Relaxed structures from a DFT study of an Al dangling bond (backed by three N) near the interface of Si3N4 on the polar faces of Al0.25Ga0.75N

They can include metastable forms and reference structures, such as a clean host or a free molecule. Learned potentials proposed many of the starting structures, and made any amorphous part.

A periodic cell (Al20Ga55H20N146Si50, charge -1), relaxed in r2SCAN:
291
Lattice="11.4786 0 0 -0.4415 11.4701 0 -0.3003 -0.2072 23.7841" pbc="T T T"
H 7.276 10.321 0.012
N 10.198 1.201 0.468
N 0.043 6.633 0.534
N 9.173 4.41 0.674
N 6.99 1.982 0.77
N 3.831 2.717 0.828
N 0.75 3.524 0.832
N 6.091 5.029 0.761
N 2.127 8.9 0.83
N 10.564 9.683 0.81
N 4.304 11.081 0.772
N 1.637 0.418 0.932
N 3.104 5.808 0.929
N 8.304 7.374 0.911
N 5.245 8.044 0.901
N 7.469 10.425 0.997
Ga 8.741 2.5 1.238
Al 0.406 1.68 1.348
Ga 10.142 7.86 1.326
Al 9.251 10.97 1.306
Ga 6.537 0.281 1.418
Ga 3.36 0.896 1.432
Ga 5.689 3.19 1.392
Ga 2.58 4.102 1.45
Ga 10.951 4.874 1.394
Ga 7.836 5.575 1.44
Al 4.764 6.271 1.444
Ga 1.794 7.051 1.367
Al 0.842 10.19 1.404
Ga 6.988 8.635 1.537
Ga 3.903 9.332 1.49
N 8.791 2.519 3.242
N 9.23 10.941 3.221
N 0.362 1.758 3.26
N 5.665 3.325 3.347
N 10.967 4.85 3.302
N 10.105 7.845 3.283
N 0.865 10.078 3.312
N 6.53 0.21 3.362
N 3.495 0.958 3.375
N 2.579 4.062 3.394
N 7.826 5.552 3.36
N 4.826 6.333 3.364
N 1.74 7.115 3.361
N 6.949 8.617 3.442
N 3.9 9.323 3.413
Ga 1.687 0.448 3.917
Ga 10.101 1.246 3.936
Ga 6.999 2.017 3.93
Ga 9.204 4.29 3.947
Al 3.044 5.833 3.926
Ga 10.551 9.653 3.926
Ga 3.905 2.759 3.984
Ga 0.808 3.522 3.962
Al 6.089 5.06 3.971
Ga -0.029 6.612 3.988
Ga 8.335 7.347 3.974
Al 5.219 8.082 4.012
Al 2.14 8.859 3.993
Ga 7.459 10.439 3.967
Ga 4.348 11.148 4.032
N 3.002 5.85 5.846
N 1.7 0.465 5.881
N 10.101 1.233 5.881
N 6.99 1.961 5.895
N 3.9 2.757 5.921
N 0.779 3.55 5.909
N 9.256 4.306 5.89
N 6.11 5.048 5.853
N -0.024 6.563 5.933
N 8.338 7.366 5.905
N 5.196 8.135 5.889
N 2.17 8.856 5.89
N 10.541 9.655 5.872
N 7.428 10.461 5.914
N 4.375 11.132 5.979
Al 6.554 0.217 6.535
Ga 8.767 2.504 6.513
Ga 5.674 3.263 6.537
Ga 2.572 4.055 6.528
Al 10.987 4.806 6.522
Ga 7.879 5.562 6.499
Ga 4.778 6.325 6.522
Al 1.726 7.101 6.496
Ga 10.118 7.877 6.531
Ga 6.982 8.651 6.51
Al 3.897 9.37 6.528
Ga 9.219 10.924 6.544
Ga 3.459 0.97 6.562
Ga 0.389 1.743 6.557
Ga 0.837 10.151 6.551
N 6.547 0.219 8.435
N 8.763 2.511 8.445
N 10.995 4.794 8.41
N 7.83 5.561 8.43
N 1.731 7.104 8.383
N 6.952 8.637 8.45
N 3.927 9.336 8.415
N 3.434 1.011 8.517
N 0.427 1.704 8.51
N 5.639 3.291 8.49
N 2.616 4.011 8.481
N 4.831 6.324 8.477
N 10.112 7.91 8.465
N 0.855 10.2 8.514
N 9.226 10.925 8.486
Ga 9.206 4.316 9.032
Ga -0.035 6.601 9.032
Ga 8.321 7.367 9.019
Al 5.229 8.101 9.037
Ga 10.107 1.249 9.13
Ga 6.993 2.003 9.098
Al 3.905 2.765 9.106
Al 6.112 5.041 9.052
Ga 3.021 5.817 9.098
Ga 2.155 8.869 9.128
Ga 7.45 10.421 9.1
Ga 4.316 11.143 9.07
Al 1.724 0.467 9.173
Ga 0.842 3.508 9.157
Ga 10.568 9.697 9.19
N 6.133 5.013 10.941
N 8.345 7.387 10.925
N 5.218 8.099 10.922
N 3.916 2.776 11.006
N 9.194 4.321 10.954
N 2.968 5.845 11.043
N -0.014 6.639 10.952
N 4.281 11.057 11.009
N 1.726 0.46 11.086
N 10.085 1.32 11.058
N 7.045 1.987 11.066
N 0.818 3.483 11.139
N 2.181 8.817 11.092
N 7.47 10.423 11.058
N 10.571 9.744 11.189
Ga 10.979 4.852 11.529
Ga 6.492 0.164 11.592
Al 8.799 2.582 11.583
Ga 5.682 3.242 11.636
Ga 7.865 5.628 11.582
Ga 4.785 6.28 11.557
Ga 10.106 7.905 11.597
Ga 6.996 8.615 11.569
Al 3.93 9.276 11.613
Ga 3.491 0.983 11.697
Al 1.671 7.078 11.677
Ga 2.586 4.048 11.789
Ga 9.196 11.056 11.799
Al 0.366 1.662 11.872
Ga 0.93 10.156 11.89
H 3.897 1.18 13.316
N 6.08 -0.037 13.413
N 8.904 2.954 13.395
N 10.784 5.202 13.457
N 8.069 5.781 13.5
N 5.003 6.113 13.455
N 9.992 7.822 13.495
N 6.976 8.286 13.456
N 1.392 7.149 13.553
N 4.057 8.689 13.565
N 5.569 3.159 13.711
N 2.947 4.278 13.662
N 8.987 0.003 13.831
N 1.589 9.829 13.829
H -0.029 4.531 13.871
Si 9.134 4.57 13.936
H 6.54 3.385 13.952
Si 8.394 7.422 14.004
Si 5.487 7.619 14.043
H 4.261 9.626 13.953
Si -0.218 6.839 14.113
H 0.426 2.648 14.234
Si 4.552 4.655 14.204
Si 2.382 8.34 14.32
Si 5.517 1.314 14.387
H 9.298 10.985 14.365
Si 6.927 11.189 14.496
Si 8.797 1.721 14.567
N 0.535 3.364 14.995
N 7.201 1.389 15.125
Si 2.157 3.879 15.11
Si 0.875 10.608 15.096
N 1.504 0.804 15.387
N 10.652 10.64 15.537
N 9.194 4.33 15.605
N 3.358 2.722 15.706
N 8.461 7.863 15.715
N 4.624 0.434 15.768
N 10.053 1.835 15.785
N 5.682 7.647 15.76
N 6.566 10.172 15.797
N 4.702 4.826 15.942
N -0.387 6.793 15.87
Si 10.602 3.45 16.018
N 2.799 8.035 16.014
Si -0.129 0.808 16.117
Si 3.003 1.162 16.148
H 9.053 5.129 16.208
N 1.94 5.237 16.246
Si 7.026 8.587 16.293
Si 9.802 7.588 16.747
N 1.274 10.022 16.749
Si 4.53 3.332 16.828
Si 4.363 7.92 16.752
Si 5.246 10.855 16.773
H 6.391 2.033 16.894
Si 3.436 5.383 17.046
Si 0.491 5.742 16.998
Si -0.373 10.202 17.152
Si 2.497 9.16 17.445
N 4.235 9.564 17.399
N 11.062 4.202 17.464
N 5.686 2.349 17.57
H 6.802 6.047 17.692
N 2.583 1.343 17.8
N 10.298 8.916 17.798
N -0.16 0.317 17.859
N 9.391 6.436 17.94
N 6.848 0.113 18.031
N 4.048 6.689 17.952
N 7.08 8.76 18.01
N 3.49 3.995 18.052
H 1.995 0.621 18.188
N 0.601 6.737 18.441
H 8.759 2.131 18.458
Si 7.922 5.992 18.644
Si 7.365 10.354 18.732
Si 2.66 2.729 18.79
Si 10.053 3.881 18.901
Si 5.918 1.273 18.999
N 9.626 2.201 18.988
N 8.346 4.427 19.19
Si 10.561 6.508 19.221
N 2.097 8.844 19.191
Si 10.351 0.681 19.272
N 8.97 10.666 19.367
Si 10.106 9.293 19.497
Si 6.494 8.121 19.571
Si 4.265 6.273 19.67
N 4.972 -0.059 19.81
N 1.281 3.024 19.817
Si 1.599 7.262 19.79
N 10.917 4.973 19.931
N 3.786 2.31 19.995
N 5.419 4.903 20.017
N 2.557 5.854 20.13
N 7.493 6.859 20.102
N 4.886 7.919 20.125
N 6.387 2.477 20.222
N 9.898 7.767 20.172
N 6.631 9.75 20.172
Si 7.103 4.043 20.287
N 2.134 0.314 20.37
Si 1.711 10.059 20.434
Si 1.113 4.65 20.463
N -0.035 9.885 20.458
Si 3.766 0.745 20.648
Si 4.885 3.371 20.607
Si 4.776 9.737 20.653
Si 1.119 1.595 20.905
N 10.979 0.934 20.996
H -0.394 10.701 20.971
Si 8.691 7.371 21.32
N 0.702 7.367 21.416
H 0.162 8.231 21.374
N 3.134 9.874 21.53
Si 7.256 10.092 21.768
N 8.361 0.281 22.015
N 7.345 4.318 22.029
N 0.768 4.828 22.179
N 9.542 6.029 22.215
N 8.203 8.745 22.173
N 4.067 0.941 22.329
N 4.507 3.648 22.267
N 5.526 10.147 22.26
H 7.56 0.823 22.361
Si 9.803 1.256 22.37
N 1.663 2.296 22.391
N 10.104 3.036 22.375
H 5.474 6.142 22.388
Si -0.165 6.242 22.498
Si 8.954 4.404 22.683
Si 5.763 4.751 22.792
Si 4.046 10.827 22.807
Si 3.419 2.414 22.892
Si 0.366 3.35 22.893
H 1.904 8.673 23.592
H 10.212 9.452 23.57
H 7.947 7.327 23.684
H 4.974 7.897 23.664

A periodic cell (Al20Ga55H20N146Si50, charge +1), relaxed in r2SCAN:
291
Lattice="11.4786 0 0 -0.4415 11.4701 0 -0.3003 -0.2072 23.7841" pbc="T T T"
H 7.287 10.325 0.021
N 10.195 1.202 0.48
N 0.04 6.631 0.54
N 9.172 4.408 0.683
N 6.99 1.983 0.788
N 3.83 2.716 0.836
N 0.747 3.522 0.841
N 6.085 5.027 0.763
N 2.123 8.902 0.84
N 10.561 9.684 0.824
N 4.301 11.083 0.777
N 8.302 7.372 0.917
N 5.242 8.044 0.906
N 1.633 0.42 0.955
N 3.098 5.805 0.953
N 7.469 10.426 1.009
Ga 8.742 2.498 1.241
Ga 10.138 7.859 1.325
Al 9.249 10.972 1.316
Ga 6.534 0.279 1.419
Ga 3.358 0.895 1.439
Al 0.401 1.682 1.358
Ga 5.686 3.191 1.393
Ga 10.95 4.874 1.399
Ga 7.832 5.573 1.439
Al 4.763 6.271 1.444
Ga 1.788 7.052 1.368
Al 0.838 10.191 1.414
Ga 2.575 4.096 1.456
Ga 6.985 8.634 1.536
Ga 3.901 9.332 1.49
N 9.229 10.943 3.239
N 0.357 1.758 3.281
N 8.792 2.514 3.259
N 10.966 4.846 3.317
N 10.102 7.845 3.289
N 0.861 10.081 3.33
N 6.527 0.208 3.37
N 3.489 0.956 3.391
N 5.662 3.323 3.355
N 2.573 4.056 3.409
N 7.825 5.549 3.365
N 4.826 6.331 3.369
N 1.735 7.117 3.37
N 6.949 8.616 3.447
N 3.898 9.322 3.418
Ga 1.682 0.449 3.921
Ga 10.099 1.245 3.948
Ga 6.997 2.015 3.924
Ga 9.2 4.289 3.945
Al 3.043 5.833 3.912
Ga 10.546 9.65 3.925
Ga 3.905 2.756 3.982
Ga 0.804 3.519 3.969
Al 6.088 5.059 3.968
Ga -0.032 6.614 3.983
Ga 8.332 7.345 3.968
Al 5.217 8.081 4.007
Al 2.139 8.858 3.991
Ga 7.455 10.436 3.962
Ga 4.346 11.144 4.028
N 3.002 5.849 5.844
N 1.692 0.467 5.915
N 10.105 1.231 5.919
N 6.991 1.96 5.902
N 3.901 2.752 5.929
N 0.777 3.542 5.943
N 9.252 4.303 5.901
N 6.109 5.045 5.856
N -0.029 6.563 5.939
N 8.338 7.363 5.909
N 5.194 8.133 5.89
N 2.168 8.855 5.896
N 10.538 9.653 5.882
N 7.425 10.458 5.92
N 4.373 11.131 5.985
Al 6.551 0.215 6.526
Ga 8.758 2.507 6.506
Ga 5.674 3.263 6.527
Ga 2.583 4.059 6.506
Al 10.979 4.812 6.51
Ga 7.873 5.562 6.49
Ga 4.778 6.324 6.509
Al 1.724 7.098 6.483
Ga 10.113 7.875 6.524
Ga 6.978 8.645 6.497
Al 3.897 9.367 6.519
Ga 0.834 10.139 6.541
Ga 9.21 10.911 6.535
Ga 3.465 0.966 6.554
Ga 0.388 1.74 6.573
N 6.544 0.218 8.435
N 10.986 4.809 8.41
N 7.83 5.556 8.43
N 1.731 7.097 8.377
N 6.949 8.627 8.445
N 3.927 9.331 8.412
N 3.437 1.002 8.525
N 8.754 2.509 8.459
N 5.635 3.288 8.49
N 2.629 4.017 8.475
N 4.835 6.32 8.472
N 10.107 7.917 8.471
N 0.851 10.182 8.523
N 9.212 10.908 8.496
N 0.422 1.706 8.643
Ga 9.197 4.321 9.028
Al 6.111 5.037 9.047
Ga -0.036 6.621 9.022
Ga 8.316 7.362 9.011
Al 5.227 8.093 9.026
Al 1.762 0.418 9.145
Ga 10.038 1.221 9.085
Ga 6.974 2.001 9.093
Al 3.908 2.76 9.099
Ga 0.86 3.589 9.082
Ga 3.036 5.828 9.085
Ga 2.165 8.851 9.111
Ga 7.424 10.402 9.083
Ga 4.323 11.131 9.063
Ga 10.562 9.689 9.19
N 6.132 5.003 10.942
N -0.013 6.651 10.945
N 8.346 7.383 10.921
N 5.213 8.093 10.914
N 3.907 2.766 11.001
N 9.199 4.314 10.951
N 2.971 5.848 11.032
N 7.435 10.414 11.047
N 4.264 11.054 11.005
N 1.694 0.451 11.116
N 10.077 1.291 11.089
N 7.048 1.983 11.066
N 0.83 3.532 11.123
N 2.183 8.81 11.08
Al 0.381 1.744 11.169
N 10.562 9.758 11.213
Ga 10.956 4.89 11.53
Ga 6.469 0.17 11.592
Al 8.784 2.591 11.59
Ga 5.677 3.235 11.634
Ga 7.859 5.626 11.585
Ga 4.791 6.28 11.557
Ga 10.097 7.9 11.605
Ga 6.984 8.596 11.565
Al 3.933 9.27 11.612
Ga 3.499 0.976 11.722
Al 1.675 7.073 11.678
Ga 2.629 4.072 11.783
Ga 9.128 11.002 11.779
Ga 0.94 10.091 11.886
H 3.703 1.123 13.297
N 6.092 0.014 13.42
N 8.964 2.942 13.39
N 10.793 5.206 13.452
N 8.074 5.771 13.499
N 5.01 6.115 13.452
N 1.393 7.152 13.546
N 9.991 7.821 13.496
N 6.979 8.286 13.45
N 4.055 8.698 13.557
N 5.576 3.144 13.725
N 2.957 4.285 13.65
N 9.025 -0.007 13.806
N 1.565 9.829 13.814
H 6.547 3.396 13.948
H -0.017 4.532 13.862
Si 9.15 4.571 13.938
Si 8.393 7.419 14.012
Si 5.488 7.624 14.047
H 4.257 9.63 13.957
Si -0.214 6.846 14.12
Si 4.56 4.663 14.212
Si 2.382 8.341 14.32
H 0.489 2.587 14.371
H 9.31 10.962 14.373
Si 5.602 1.345 14.454
Si 6.952 11.18 14.485
Si 8.829 1.725 14.574
N 0.551 3.392 14.982
N 7.257 1.385 15.147
Si 2.177 3.912 15.113
Si 0.882 10.599 15.108
N 1.49 0.818 15.319
N 10.659 10.635 15.54
N 9.2 4.318 15.604
N 3.358 2.738 15.694
N 8.46 7.859 15.716
N 4.645 0.464 15.761
N 10.101 1.835 15.755
N 5.682 7.657 15.756
N 6.582 10.177 15.788
N 4.7 4.834 15.942
N -0.388 6.794 15.869
Si 10.615 3.458 16.028
N 2.797 8.051 16.008
Si 3.001 1.177 16.119
Si -0.121 0.793 16.152
H 9.036 5.105 16.218
N 1.943 5.26 16.234
Si 7.03 8.589 16.301
N 1.29 10.05 16.748
Si 4.526 3.341 16.836
Si 9.799 7.583 16.755
Si 4.364 7.929 16.751
Si 5.261 10.866 16.781
H 6.423 2.076 16.934
Si 0.496 5.755 17.007
Si 3.435 5.395 17.052
Si -0.365 10.191 17.163
N 4.239 9.577 17.384
N 11.078 4.205 17.465
Si 2.505 9.173 17.455
N 5.684 2.365 17.579
H 6.808 6.042 17.691
N 2.563 1.354 17.764
N 10.303 8.909 17.801
N -0.154 0.31 17.865
N 9.395 6.428 17.942
N 6.843 0.122 18.032
N 3.475 4.001 18.044
N 4.046 6.701 17.951
N 7.078 8.767 18.011
H 2.045 0.603 18.194
N 0.603 6.745 18.442
H 8.72 2.14 18.548
Si 7.922 5.988 18.651
Si 7.362 10.361 18.739
Si 2.657 2.727 18.785
Si 10.057 3.883 18.909
Si 5.899 1.277 19.013
N 9.641 2.203 18.973
N 8.351 4.423 19.197
Si 10.564 6.508 19.228
N 2.097 8.851 19.186
Si 10.352 0.681 19.285
N 8.971 10.669 19.361
Si 10.103 9.293 19.505
Si 6.496 8.123 19.576
Si 4.269 6.276 19.677
N 4.969 -0.071 19.809
N 1.294 3.024 19.825
Si 1.601 7.267 19.795
N 10.927 4.973 19.931
N 3.815 2.292 19.956
N 5.418 4.9 20.013
N 2.56 5.858 20.129
N 7.493 6.859 20.103
N 4.886 7.922 20.125
N 6.395 2.474 20.231
N 9.894 7.766 20.174
N 6.633 9.752 20.177
Si 7.105 4.042 20.296
N 2.133 0.319 20.358
Si 1.71 10.063 20.438
Si 1.123 4.651 20.472
N -0.036 9.887 20.457
Si 3.766 0.738 20.649
Si 4.886 3.367 20.605
Si 4.774 9.734 20.66
Si 1.12 1.594 20.911
N 10.98 0.933 21
H -0.395 10.699 20.975
Si 8.689 7.37 21.326
N 0.701 7.367 21.414
H 0.159 8.231 21.375
N 3.129 9.877 21.532
Si 7.254 10.092 21.776
N 8.362 0.281 22.017
N 7.342 4.32 22.035
N 0.771 4.827 22.185
N 9.543 6.027 22.218
N 8.201 8.745 22.179
H 7.555 0.829 22.341
N 4.064 0.942 22.328
N 4.497 3.646 22.262
N 5.523 10.146 22.264
Si 9.8 1.256 22.377
N 1.66 2.292 22.398
N 10.102 3.034 22.381
H 5.462 6.141 22.389
Si -0.166 6.24 22.501
Si 8.952 4.403 22.689
Si 5.756 4.75 22.792
Si 4.043 10.828 22.811
Si 3.416 2.412 22.898
Si 0.364 3.348 22.9
H 1.896 8.679 23.602
H 10.211 9.458 23.583
H 7.944 7.325 23.689
H 4.972 7.896 23.669

A periodic cell (Al20Ga55H20N146Si50, net moment 1 μB), relaxed in r2SCAN:
291
Lattice="11.4786 0 0 -0.4415 11.4701 0 -0.3003 -0.2072 23.7841" pbc="T T T"
H 7.277 10.323 0.015
N 10.197 1.202 0.472
N 0.043 6.633 0.536
N 9.174 4.409 0.676
N 6.991 1.982 0.778
N 3.832 2.717 0.83
N 0.75 3.523 0.834
N 6.09 5.028 0.762
N 2.126 8.901 0.835
N 10.564 9.683 0.815
N 4.304 11.082 0.773
N 1.637 0.419 0.94
N 3.102 5.808 0.939
N 8.305 7.373 0.914
N 5.245 8.045 0.904
N 7.469 10.425 1.001
Ga 8.742 2.499 1.239
Ga 10.141 7.86 1.326
Al 9.251 10.971 1.309
Ga 6.537 0.28 1.42
Ga 3.36 0.896 1.434
Al 0.405 1.681 1.351
Ga 5.689 3.19 1.393
Ga 10.951 4.874 1.395
Ga 7.835 5.574 1.44
Al 4.764 6.271 1.444
Ga 1.792 7.051 1.369
Al 0.841 10.191 1.408
Ga 2.579 4.1 1.452
Ga 6.988 8.635 1.537
Ga 3.903 9.333 1.491
N 8.792 2.517 3.248
N 9.23 10.941 3.228
N 0.36 1.758 3.267
N 10.966 4.849 3.307
N 10.105 7.846 3.287
N 0.863 10.079 3.319
N 6.529 0.209 3.367
N 3.493 0.958 3.38
N 5.664 3.324 3.352
N 2.578 4.059 3.399
N 7.827 5.55 3.363
N 4.827 6.332 3.366
N 1.738 7.116 3.366
N 6.95 8.617 3.446
N 3.899 9.324 3.416
Ga 1.686 0.448 3.917
Ga 10.1 1.245 3.938
Ga 7 2.017 3.929
Ga 9.204 4.289 3.947
Al 3.044 5.832 3.92
Ga 10.549 9.653 3.927
Ga 3.905 2.757 3.984
Ga 0.807 3.521 3.962
Al 6.089 5.06 3.969
Ga -0.03 6.612 3.986
Ga 8.335 7.346 3.971
Al 5.218 8.082 4.01
Al 2.139 8.86 3.992
Ga 7.458 10.438 3.966
Ga 4.346 11.147 4.031
N 3.002 5.848 5.846
N 1.697 0.464 5.89
N 10.102 1.232 5.891
N 6.993 1.961 5.9
N 3.899 2.754 5.926
N 0.778 3.548 5.917
N 9.256 4.303 5.897
N 6.11 5.046 5.855
N -0.027 6.562 5.937
N 8.339 7.364 5.908
N 5.195 8.134 5.889
N 2.167 8.857 5.895
N 10.54 9.656 5.879
N 7.427 10.46 5.918
N 4.373 11.133 5.983
Al 6.552 0.217 6.53
Ga 8.767 2.502 6.514
Ga 5.674 3.263 6.532
Ga 2.574 4.056 6.519
Al 10.986 4.806 6.518
Ga 7.877 5.561 6.494
Ga 4.778 6.324 6.515
Al 1.725 7.1 6.489
Ga 10.117 7.878 6.529
Ga 6.981 8.647 6.502
Al 3.897 9.37 6.522
Ga 0.835 10.15 6.55
Ga 9.216 10.922 6.543
Ga 3.456 0.968 6.562
Ga 0.389 1.741 6.558
N 6.542 0.219 8.434
N 10.995 4.796 8.413
N 7.832 5.557 8.43
N 1.73 7.102 8.379
N 6.951 8.631 8.446
N 3.926 9.334 8.412
N 3.426 1.007 8.527
N 0.425 1.705 8.53
N 8.767 2.504 8.458
N 5.638 3.287 8.49
N 2.618 4.011 8.48
N 4.833 6.321 8.474
N 10.111 7.915 8.47
N 0.852 10.199 8.525
N 9.22 10.923 8.496
Ga 9.204 4.316 9.028
Al 6.112 5.037 9.048
Ga -0.035 6.607 9.024
Ga 8.319 7.364 9.013
Al 5.227 8.096 9.028
Ga 10.101 1.242 9.122
Ga 6.988 2.001 9.092
Al 3.905 2.762 9.101
Ga 0.846 3.524 9.128
Ga 3.025 5.82 9.088
Ga 2.158 8.863 9.114
Ga 7.436 10.413 9.084
Ga 4.314 11.139 9.064
Al 1.723 0.462 9.176
Ga 10.565 9.696 9.19
N 6.133 5.007 10.941
N -0.014 6.647 10.947
N 8.347 7.385 10.921
N 5.215 8.094 10.915
N 3.91 2.77 11.002
N 9.198 4.317 10.952
N 2.97 5.847 11.035
N 7.443 10.415 11.045
N 4.269 11.054 11.005
N 1.699 0.462 11.115
N 10.09 1.304 11.08
N 7.047 1.983 11.064
N 0.824 3.508 11.126
N 2.183 8.812 11.082
N 10.565 9.755 11.207
Ga 10.97 4.873 11.525
Ga 6.475 0.167 11.587
Al 8.793 2.584 11.583
Ga 5.679 3.236 11.631
Ga 7.864 5.625 11.581
Ga 4.788 6.278 11.553
Ga 10.102 7.904 11.6
Ga 6.988 8.602 11.562
Al 3.932 9.272 11.608
Ga 3.493 0.978 11.712
Al 0.374 1.725 11.704
Al 1.673 7.075 11.674
Ga 2.607 4.063 11.78
Ga 9.144 11.027 11.767
Ga 0.944 10.12 11.876
H 3.799 1.149 13.299
N 6.088 -0.011 13.413
N 8.936 2.949 13.389
N 6.978 8.287 13.45
N 10.789 5.206 13.451
N 8.072 5.776 13.497
N 5.007 6.113 13.451
N 1.393 7.151 13.546
N 9.991 7.823 13.494
N 4.056 8.694 13.557
N 5.573 3.148 13.718
N 2.952 4.28 13.652
N 9.012 -0.003 13.807
N 1.575 9.829 13.816
H 6.545 3.39 13.947
H -0.02 4.538 13.866
Si 9.143 4.571 13.934
Si 8.394 7.421 14.005
Si 5.488 7.621 14.042
H 4.259 9.628 13.951
Si -0.216 6.844 14.114
Si 4.555 4.658 14.206
H 0.443 2.648 14.271
Si 2.382 8.342 14.315
Si 5.57 1.331 14.421
H 9.309 10.971 14.361
Si 6.945 11.182 14.483
Si 8.818 1.722 14.565
N 0.544 3.381 14.988
N 7.236 1.384 15.132
Si 2.168 3.896 15.109
Si 0.885 10.602 15.102
N 1.504 0.81 15.349
N 10.66 10.64 15.532
N 9.197 4.323 15.602
N 3.361 2.733 15.698
N 8.461 7.86 15.713
N 4.64 0.453 15.761
N 10.081 1.834 15.764
N 5.684 7.653 15.754
N 6.579 10.176 15.788
N 4.703 4.831 15.939
N -0.386 6.794 15.867
Si 10.609 3.454 16.02
N 2.799 8.045 16.006
Si -0.118 0.803 16.13
Si 3.006 1.172 16.13
H 9.045 5.117 16.21
N 1.943 5.248 16.238
Si 7.03 8.588 16.294
Si 9.802 7.585 16.748
Si 4.365 7.926 16.747
N 1.283 10.035 16.747
Si 4.53 3.339 16.83
Si 5.258 10.863 16.774
H 6.411 2.057 16.913
Si 3.437 5.39 17.047
Si 0.495 5.749 17
Si -0.369 10.198 17.152
Si 2.503 9.167 17.449
N 4.239 9.573 17.386
N 11.071 4.204 17.461
N 5.688 2.359 17.573
H 6.807 6.046 17.689
N 2.577 1.35 17.778
N 10.301 8.914 17.795
N -0.155 0.316 17.857
N 9.395 6.432 17.939
N 4.048 6.697 17.948
N 6.847 0.119 18.028
N 3.485 4 18.046
N 7.08 8.765 18.008
H 2.028 0.611 18.191
N 0.603 6.742 18.439
H 8.74 2.136 18.5
Si 7.924 5.99 18.645
Si 7.366 10.358 18.733
Si 2.661 2.729 18.785
Si 10.057 3.883 18.902
Si 5.91 1.276 19.004
N 9.636 2.203 18.977
N 8.35 4.426 19.191
Si 10.564 6.509 19.222
N 2.1 8.848 19.186
Si 10.354 0.683 19.275
N 8.973 10.669 19.36
Si 10.106 9.294 19.497
Si 6.497 8.123 19.571
Si 4.269 6.276 19.671
N 4.973 -0.064 19.807
N 1.29 3.025 19.819
Si 1.601 7.265 19.79
N 10.924 4.974 19.928
N 3.803 2.301 19.973
N 5.42 4.902 20.013
N 2.56 5.857 20.126
N 7.495 6.86 20.1
N 4.888 7.922 20.122
N 6.393 2.476 20.225
N 9.897 7.768 20.17
N 6.635 9.752 20.172
Si 7.106 4.043 20.29
N 2.136 0.318 20.361
Si 1.713 10.062 20.433
Si 1.12 4.651 20.465
N -0.033 9.887 20.453
Si 3.769 0.742 20.647
Si 4.888 3.37 20.605
Si 4.777 9.736 20.655
Si 1.121 1.595 20.906
N 10.982 0.934 20.995
H -0.393 10.702 20.968
Si 8.692 7.372 21.321
N 0.703 7.368 21.412
H 0.162 8.232 21.371
N 3.133 9.876 21.529
Si 7.257 10.093 21.77
N 8.363 0.282 22.014
N 7.345 4.32 22.03
N 0.771 4.828 22.18
N 9.545 6.029 22.214
N 8.204 8.746 22.174
N 4.067 0.942 22.327
N 4.504 3.648 22.262
N 5.527 10.147 22.26
H 7.56 0.827 22.35
Si 9.803 1.256 22.372
N 1.663 2.295 22.392
N 10.105 3.036 22.375
H 5.469 6.141 22.388
Si -0.164 6.242 22.498
Si 8.955 4.404 22.685
Si 5.761 4.751 22.791
Si 4.046 10.828 22.808
Si 3.419 2.413 22.894
Si 0.367 3.35 22.895
H 1.902 8.675 23.597
H 10.212 9.453 23.575
H 7.947 7.326 23.687
H 4.974 7.898 23.667
